Relaxed surfaces of CuRh2Te4 (Fd-3m)

Miller indices refer to the conventional cell with roughly a = 11.1 Å. A slab's termination, or an adsorbate's site, needn't be the most stable one. Unless it was free, the lattice is the bulk crystal's, which may come from another functional.

A (100) slab with O added as an adsorbate (8 Cu, 1 O, 16 Rh and 32 Te atoms), relaxed in RPBE with the first 29 atoms held:
57
Lattice="7.9303 0 0 0 15.8607 0 0 0 25.5552" pbc="T T F"
Cu 0 13.878 6.468
Te 2.151 2.004 7.182
Te 5.779 2.004 7.182
Te 2.151 9.892 7.182
Te 5.779 9.892 7.182
Te 2.197 5.948 7.394
Te 5.733 5.948 7.394
Te 2.272 13.878 7.383
Te 5.658 13.878 7.383
Rh 3.965 0.105 7.47
Rh 3.965 3.938 7.495
Rh 3.965 7.957 7.495
Rh 3.965 11.79 7.47
Cu 0 1.991 8.684
Cu 0 9.904 8.684
Te 3.965 4.142 10
Te 3.965 7.753 10
Te 3.965 12.073 10
Te 3.965 15.684 10
Rh 1.983 5.948 10.126
Rh 5.948 5.948 10.126
Rh 1.983 13.878 10.126
Rh 5.948 13.878 10.126
Te 0 4.142 10.251
Te 0 7.753 10.251
Te 0 12.073 10.251
Te 0 15.684 10.251
Cu 3.965 1.983 11.528
Cu 3.965 9.913 11.528
Te 1.803 5.96 12.797
Te 6.157 5.964 12.789
Te 1.774 13.892 12.776
Te 6.108 13.869 12.808
Rh 7.895 0.066 12.926
Te 1.79 1.955 12.921
Rh 0.017 7.978 12.92
Rh 0.004 11.862 12.92
Rh 0.021 3.92 12.984
Te 1.821 9.92 13.008
Te 6.137 9.919 12.966
Te 6.065 2.007 13.074
Cu 3.992 6.07 14.29
Cu 3.987 13.693 14.32
Rh 1.723 2.355 15.427
Rh 2.115 9.871 15.528
Rh 6.034 9.905 15.492
Rh 5.672 2.147 15.626
Te 7.767 0.41 15.657
Te 7.586 3.985 15.668
Te 0.105 8.115 15.654
Te 0.188 11.749 15.67
Te 4.106 8.166 15.826
O 3.108 14.798 15.822
Te 3.774 4.016 15.867
Te 4.079 11.619 15.896
Cu 1.309 14.046 15.875
Te 3.522 0.808 16.458

A (100) slab with O added as an adsorbate (8 Cu, 1 O, 16 Rh and 32 Te atoms), relaxed in RPBE with the first 29 atoms held:
57
Lattice="7.9303 0 0 0 15.8607 0 0 0 25.5552" pbc="T T F"
Cu 0 13.878 6.468
Te 2.151 2.004 7.182
Te 5.779 2.004 7.182
Te 2.151 9.892 7.182
Te 5.779 9.892 7.182
Te 2.197 5.948 7.394
Te 5.733 5.948 7.394
Te 2.272 13.878 7.383
Te 5.658 13.878 7.383
Rh 3.965 0.105 7.47
Rh 3.965 3.938 7.495
Rh 3.965 7.957 7.495
Rh 3.965 11.79 7.47
Cu 0 1.991 8.684
Cu 0 9.904 8.684
Te 3.965 4.142 10
Te 3.965 7.753 10
Te 3.965 12.073 10
Te 3.965 15.684 10
Rh 1.983 5.948 10.126
Rh 5.948 5.948 10.126
Rh 1.983 13.878 10.126
Rh 5.948 13.878 10.126
Te 0 4.142 10.251
Te 0 7.753 10.251
Te 0 12.073 10.251
Te 0 15.684 10.251
Cu 3.965 1.983 11.528
Cu 3.965 9.913 11.528
Te 1.79 5.945 12.802
Te 6.141 5.945 12.802
Te 1.86 13.867 12.78
Te 6.07 13.867 12.78
Rh 0 3.921 12.924
Rh 0 7.974 12.922
Rh 0 0.015 12.966
Te 1.802 1.974 12.992
Te 6.129 1.974 12.992
Te 1.806 9.914 12.999
Te 6.124 9.914 12.999
Rh 0 11.867 12.97
Cu 3.965 5.953 14.315
Cu 3.965 13.719 14.325
Cu 0 13.884 14.797
Rh 2.058 1.987 15.518
Rh 5.872 1.987 15.518
Rh 2.045 9.881 15.511
Rh 5.885 9.881 15.511
Te 0 3.759 15.639
Te 3.965 0.165 15.726
Te 0 8.113 15.651
Te 3.965 3.778 15.776
Te 3.965 8.087 15.816
Te 0 0.319 15.907
Te 0 11.574 15.873
Te 3.965 11.678 15.908
O 3.965 15.65 17.542

A (100) slab with O added as an adsorbate (8 Cu, 1 O, 16 Rh and 32 Te atoms), relaxed in RPBE with the first 29 atoms held:
57
Lattice="7.9303 0 0 0 15.8607 0 0 0 25.5552" pbc="T T F"
Cu 0 13.878 6.551
Te 3.965 0.201 7.162
Te 3.965 3.831 7.199
Te 3.965 8.064 7.199
Te 3.965 11.694 7.162
Te 0 0.335 7.377
Te 0 3.807 7.398
Te 0 8.089 7.398
Te 0 11.56 7.377
Rh 2.052 2.043 7.483
Rh 5.878 2.043 7.483
Rh 2.052 9.852 7.483
Rh 5.878 9.852 7.483
Cu 3.965 5.948 8.721
Cu 3.965 13.878 8.654
Te 1.805 1.983 10
Te 6.125 1.983 10
Te 1.805 9.913 10
Te 6.125 9.913 10
Rh 0 0 10.126
Rh 0 3.965 10.126
Rh 0 7.93 10.126
Rh 0 11.896 10.126
Te 1.805 5.948 10.251
Te 6.125 5.948 10.251
Te 1.805 13.878 10.251
Te 6.125 13.878 10.251
Cu 3.965 1.983 11.528
Cu 3.965 9.913 11.528
Te 7.906 4.143 12.799
Te 7.922 7.737 12.806
Te 0.031 12.104 12.793
Te 0.006 15.676 12.768
Rh 5.893 5.946 12.912
Rh 2.056 13.899 12.929
Rh 5.927 13.89 12.929
Te 3.955 4.13 13.009
Rh 2.015 5.941 12.95
Te 3.955 7.75 12.975
Te 3.988 12.074 12.994
Te 3.983 15.717 13.057
Cu 7.705 2.046 14.291
Cu 0.029 9.92 14.322
Rh 3.779 4.009 15.547
Rh 3.939 7.986 15.49
Rh 4.071 11.814 15.529
Rh 4.147 0.056 15.612
Te 5.625 5.933 15.628
Te 2.086 6.049 15.69
Te 2.36 13.923 15.665
Te 5.917 13.897 15.67
Te 5.812 9.847 15.822
Te 2.219 9.984 15.778
O 0.693 1.226 15.913
Cu 0.123 15.237 15.941
Te 5.686 2.197 15.955
Te 2.53 1.847 16.511

A (100) slab (8 Cu, 16 Rh and 32 Te atoms), relaxed in RPBE with the first 29 atoms held:
56
Lattice="7.9303 0 0 0 15.8607 0 0 0 25.5552" pbc="T T F"
Cu 0 13.878 6.468
Te 2.151 2.004 7.182
Te 5.779 2.004 7.182
Te 2.151 9.892 7.182
Te 5.779 9.892 7.182
Te 2.197 5.948 7.394
Te 5.733 5.948 7.394
Te 2.272 13.878 7.383
Te 5.658 13.878 7.383
Rh 3.965 0.105 7.47
Rh 3.965 3.938 7.495
Rh 3.965 7.957 7.495
Rh 3.965 11.79 7.47
Cu 0 1.991 8.684
Cu 0 9.904 8.684
Te 3.965 4.142 10
Te 3.965 7.753 10
Te 3.965 12.073 10
Te 3.965 15.684 10
Rh 1.983 5.948 10.126
Rh 5.948 5.948 10.126
Rh 1.983 13.878 10.126
Rh 5.948 13.878 10.126
Te 0 4.142 10.251
Te 0 7.753 10.251
Te 0 12.073 10.251
Te 0 15.684 10.251
Cu 3.965 1.983 11.528
Cu 3.965 9.913 11.528
Te 1.806 5.947 12.82
Te 6.154 5.946 12.804
Te 1.772 13.876 12.777
Te 6.119 13.876 12.803
Rh 7.929 0.036 12.941
Rh 0.009 3.92 12.922
Rh 0.008 7.974 12.923
Rh 7.929 11.857 12.937
Te 1.812 1.978 12.985
Te 6.121 1.981 13.004
Te 1.813 9.915 12.989
Te 6.12 9.914 13.002
Cu 3.956 13.866 14.327
Cu 4.011 5.944 14.357
Rh 5.904 1.922 15.525
Rh 2.062 2.026 15.503
Rh 2.058 9.861 15.507
Rh 5.896 9.964 15.52
Te 7.91 3.683 15.64
Te 7.908 8.202 15.645
Te 0.155 0.16 15.68
Te 0.146 11.725 15.679
Te 4.027 3.76 15.822
Te 4.023 8.125 15.828
Cu 1.855 13.879 15.809
Te 3.885 0.108 15.945
Te 3.888 11.767 15.942

A (100) slab with O2H added as an adsorbate (8 Cu, 1 H, 2 O, 16 Rh and 32 Te atoms), relaxed in RPBE with the first 29 atoms held:
59
Lattice="7.9303 0 0 0 15.8607 0 0 0 25.5552" pbc="T T F"
Cu 0 13.878 6.468
Te 2.151 2.004 7.182
Te 5.779 2.004 7.182
Te 2.151 9.892 7.182
Te 5.779 9.892 7.182
Te 2.197 5.948 7.394
Te 5.733 5.948 7.394
Te 2.272 13.878 7.383
Te 5.658 13.878 7.383
Rh 3.965 0.105 7.47
Rh 3.965 3.938 7.495
Rh 3.965 7.957 7.495
Rh 3.965 11.79 7.47
Cu 0 1.991 8.684
Cu 0 9.904 8.684
Te 3.965 4.142 10
Te 3.965 7.753 10
Te 3.965 12.073 10
Te 3.965 15.684 10
Rh 1.983 5.948 10.126
Rh 5.948 5.948 10.126
Rh 1.983 13.878 10.126
Rh 5.948 13.878 10.126
Te 0 4.142 10.251
Te 0 7.753 10.251
Te 0 12.073 10.251
Te 0 15.684 10.251
Cu 3.965 1.983 11.528
Cu 3.965 9.913 11.528
Te 1.792 5.947 12.802
Te 6.14 5.948 12.802
Te 1.855 13.893 12.779
Te 6.076 13.89 12.78
Rh 0 3.916 12.927
Rh 0.001 7.966 12.907
Rh 0 0.032 12.97
Te 1.811 1.982 12.993
Te 6.12 1.982 12.986
Te 1.788 9.913 12.968
Te 6.146 9.912 12.972
Rh 0.003 11.881 12.972
Cu 3.965 5.951 14.319
Cu 3.965 14.044 14.338
Cu 7.927 13.883 14.803
Rh 2.047 2.025 15.503
Rh 5.894 2.029 15.494
Rh 2.019 9.946 15.514
Rh 5.89 9.943 15.517
Te 7.916 8.177 15.643
Te 3.959 11.7 15.586
Te 0.007 3.786 15.659
Te 3.953 8.168 15.726
Te 3.97 3.818 15.817
Te 3.975 0.239 15.901
Te 0.003 0.337 15.888
Te 7.918 11.622 15.983
O 4.15 12.145 17.621
O 3.097 13.047 18.085
H 2.486 12.41 18.509

A (100) slab (8 Cu, 16 Rh and 32 Te atoms), relaxed in RPBE with the first 29 atoms held:
56
Lattice="7.9303 0 0 0 15.8607 0 0 0 25.5552" pbc="T T F"
Cu 0 13.878 6.468
Te 2.151 2.004 7.182
Te 5.779 2.004 7.182
Te 2.151 9.892 7.182
Te 5.779 9.892 7.182
Te 2.197 5.948 7.394
Te 5.733 5.948 7.394
Te 2.272 13.878 7.383
Te 5.658 13.878 7.383
Rh 3.965 0.105 7.47
Rh 3.965 3.938 7.495
Rh 3.965 7.957 7.495
Rh 3.965 11.79 7.47
Cu 0 1.991 8.684
Cu 0 9.904 8.684
Te 3.965 4.142 10
Te 3.965 7.753 10
Te 3.965 12.073 10
Te 3.965 15.684 10
Rh 1.983 5.948 10.126
Rh 5.948 5.948 10.126
Rh 1.983 13.878 10.126
Rh 5.948 13.878 10.126
Te 0 4.142 10.251
Te 0 7.753 10.251
Te 0 12.073 10.251
Te 0 15.684 10.251
Cu 3.965 1.983 11.528
Cu 3.965 9.913 11.528
Te 1.787 5.947 12.804
Te 6.141 5.946 12.804
Te 1.858 13.876 12.783
Te 6.074 13.878 12.784
Rh 0 3.919 12.923
Rh 7.929 7.974 12.923
Rh 0.001 0.021 12.964
Te 1.805 1.978 12.983
Te 6.126 1.976 12.982
Te 1.803 9.917 12.979
Te 6.126 9.918 12.98
Rh 0 11.874 12.965
Cu 3.964 5.946 14.311
Cu 3.965 13.876 14.361
Cu 0.001 13.878 14.793
Rh 2.043 1.993 15.496
Rh 5.888 1.992 15.495
Rh 2.042 9.902 15.491
Rh 5.89 9.902 15.492
Te 0 3.757 15.653
Te 0 8.134 15.654
Te 3.965 0.191 15.814
Te 3.966 3.782 15.781
Te 3.967 8.113 15.774
Te 3.965 11.699 15.811
Te 0.001 0.313 15.899
Te 0.001 11.581 15.899

A (100) slab (8 Cu, 16 Rh and 32 Te atoms), relaxed in RPBE with the first 29 atoms held:
56
Lattice="7.9303 0 0 0 15.8607 0 0 0 25.5552" pbc="T T F"
Cu 0 13.878 6.551
Te 3.965 0.201 7.162
Te 3.965 3.831 7.199
Te 3.965 8.064 7.199
Te 3.965 11.694 7.162
Te 0 0.335 7.377
Te 0 3.807 7.398
Te 0 8.089 7.398
Te 0 11.56 7.377
Rh 2.052 2.043 7.483
Rh 5.878 2.043 7.483
Rh 2.052 9.852 7.483
Rh 5.878 9.852 7.483
Cu 3.965 5.948 8.721
Cu 3.965 13.878 8.654
Te 1.805 1.983 10
Te 6.125 1.983 10
Te 1.805 9.913 10
Te 6.125 9.913 10
Rh 0 0 10.126
Rh 0 3.965 10.126
Rh 0 7.93 10.126
Rh 0 11.896 10.126
Te 1.805 5.948 10.251
Te 6.125 5.948 10.251
Te 1.805 13.878 10.251
Te 6.125 13.878 10.251
Cu 3.965 1.983 11.528
Cu 3.965 9.913 11.528
Te 0.001 4.17 12.807
Te 0.003 7.729 12.804
Te 0.003 12.002 12.778
Te 0.003 15.738 12.784
Rh 2.033 5.948 12.928
Rh 5.904 5.95 12.926
Te 3.968 4.13 12.983
Te 3.967 7.766 12.973
Te 3.969 12.074 12.995
Rh 2.014 13.876 12.962
Rh 5.926 13.876 12.955
Te 3.969 15.672 12.976
Cu 0.016 2.018 14.342
Cu 0.007 9.871 14.338
Cu 7.926 13.863 14.76
Rh 3.969 0.035 15.486
Rh 3.977 3.941 15.501
Rh 3.973 8.007 15.486
Rh 3.968 11.79 15.506
Te 2.242 5.967 15.661
Te 5.706 5.968 15.657
Te 2.203 1.982 15.772
Te 5.75 1.973 15.764
Te 2.148 9.902 15.832
Te 5.794 9.907 15.832
Te 2.26 13.85 15.894
Te 5.67 13.85 15.913

A (100) slab with O added as an adsorbate (8 Cu, 1 O, 16 Rh and 32 Te atoms), relaxed in RPBE with the first 29 atoms held:
57
Lattice="7.9303 0 0 0 15.8607 0 0 0 25.5552" pbc="T T F"
Cu 0 13.878 6.551
Te 3.965 0.201 7.162
Te 3.965 3.831 7.199
Te 3.965 8.064 7.199
Te 3.965 11.694 7.162
Te 0 0.335 7.377
Te 0 3.807 7.398
Te 0 8.089 7.398
Te 0 11.56 7.377
Rh 2.052 2.043 7.483
Rh 5.878 2.043 7.483
Rh 2.052 9.852 7.483
Rh 5.878 9.852 7.483
Cu 3.965 5.948 8.721
Cu 3.965 13.878 8.654
Te 1.805 1.983 10
Te 6.125 1.983 10
Te 1.805 9.913 10
Te 6.125 9.913 10
Rh 0 0 10.126
Rh 0 3.965 10.126
Rh 0 7.93 10.126
Rh 0 11.896 10.126
Te 1.805 5.948 10.251
Te 6.125 5.948 10.251
Te 1.805 13.878 10.251
Te 6.125 13.878 10.251
Cu 3.965 1.983 11.528
Cu 3.965 9.913 11.528
Te 0.025 4.165 12.77
Te 0 7.713 12.83
Te 7.907 12.103 12.81
Te 0.003 15.65 12.751
Rh 2.043 5.927 12.934
Rh 5.896 5.92 12.943
Rh 2.002 13.897 12.939
Rh 5.887 13.891 12.918
Te 3.976 7.742 12.978
Te 3.946 12.083 13.001
Te 3.947 15.693 12.966
Te 3.969 4.096 13.057
Cu 0.191 1.97 14.131
Cu 7.87 9.919 14.353
Rh 3.935 0.355 15.494
Rh 3.949 7.884 15.512
Rh 3.896 11.936 15.537
Te 6.022 1.871 15.626
Rh 4.013 3.605 15.626
Te 2.318 5.76 15.649
Te 5.603 14.057 15.635
Te 5.636 5.813 15.679
Te 2.111 14.173 15.687
Te 2.179 9.898 15.751
Te 5.624 9.954 15.758
Te 1.957 1.986 16.003
Cu 0.089 15.552 16.493
O 6.819 1.041 17.2

A (100) slab (8 Cu, 16 Rh and 32 Te atoms), relaxed in RPBE with the first 29 atoms held:
56
Lattice="7.9303 0 0 0 15.8607 0 0 0 25.5552" pbc="T T F"
Cu 0 13.878 6.551
Te 3.965 0.201 7.162
Te 3.965 3.831 7.199
Te 3.965 8.064 7.199
Te 3.965 11.694 7.162
Te 0 0.335 7.377
Te 0 3.807 7.398
Te 0 8.089 7.398
Te 0 11.56 7.377
Rh 2.052 2.043 7.483
Rh 5.878 2.043 7.483
Rh 2.052 9.852 7.483
Rh 5.878 9.852 7.483
Cu 3.965 5.948 8.721
Cu 3.965 13.878 8.654
Te 1.805 1.983 10
Te 6.125 1.983 10
Te 1.805 9.913 10
Te 6.125 9.913 10
Rh 0 0 10.126
Rh 0 3.965 10.126
Rh 0 7.93 10.126
Rh 0 11.896 10.126
Te 1.805 5.948 10.251
Te 6.125 5.948 10.251
Te 1.805 13.878 10.251
Te 6.125 13.878 10.251
Cu 3.965 1.983 11.528
Cu 3.965 9.913 11.528
Te 0.001 4.129 12.793
Te 0 7.708 12.833
Te 0 12.122 12.812
Te 0 15.667 12.762
Rh 2.035 5.908 12.939
Rh 5.897 5.907 12.939
Rh 2.033 13.919 12.934
Rh 5.898 13.92 12.933
Te 3.965 4.1 12.988
Te 3.967 7.729 12.974
Te 3.965 12.094 12.979
Te 3.965 15.729 12.987
Cu 0.001 1.978 14.291
Cu 0 9.93 14.343
Rh 3.965 0.402 15.508
Rh 3.965 3.599 15.509
Rh 3.968 7.886 15.505
Rh 3.966 11.952 15.508
Te 2.321 5.772 15.657
Te 5.613 5.77 15.656
Te 2.253 9.942 15.739
Te 5.681 9.944 15.743
Te 2.228 14.177 15.672
Te 5.703 14.177 15.672
Cu 0.001 15.634 15.722
Te 5.998 1.97 16.049
Te 1.932 1.97 16.051

A (111) slab (4 Cu, 8 Rh and 16 Te atoms), relaxed in r2SCAN with the first 11 atoms held:
28
Lattice="7.7971 0 0 -3.8986 6.7525 0 0 0 26.2769" pbc="T T F"
Te 1.949 3.376 11.759
Te 4.051 0.088 11.883
Te 7.645 0.088 11.883
Te 5.848 3.201 11.883
Cu -1.949 5.627 12.741
Rh 5.848 1.125 13.536
Cu 1.949 3.376 14.332
Te -0.152 2.163 15.19
Te 4.051 2.163 15.19
Te 1.949 5.803 15.19
Te -1.949 5.627 15.314
Rh 1.949 3.376 7.334
Cu -1.949 5.627 8.307
Te 1.949 1.323 8.812
Te 0.171 4.403 8.812
Te 3.728 4.403 8.812
Te 5.848 1.125 8.94
Rh -0.005 2.248 10.382
Rh 3.904 2.248 10.382
Rh 1.949 5.633 10.382
Rh -1.949 3.394 16.675
Rh -3.883 6.743 16.675
Rh -0.016 6.743 16.675
Cu 1.949 3.376 17.896
Te 5.848 1.125 18.119
Te 1.949 0.916 18.28
Te -0.181 4.606 18.28
Te 4.08 4.606 18.28
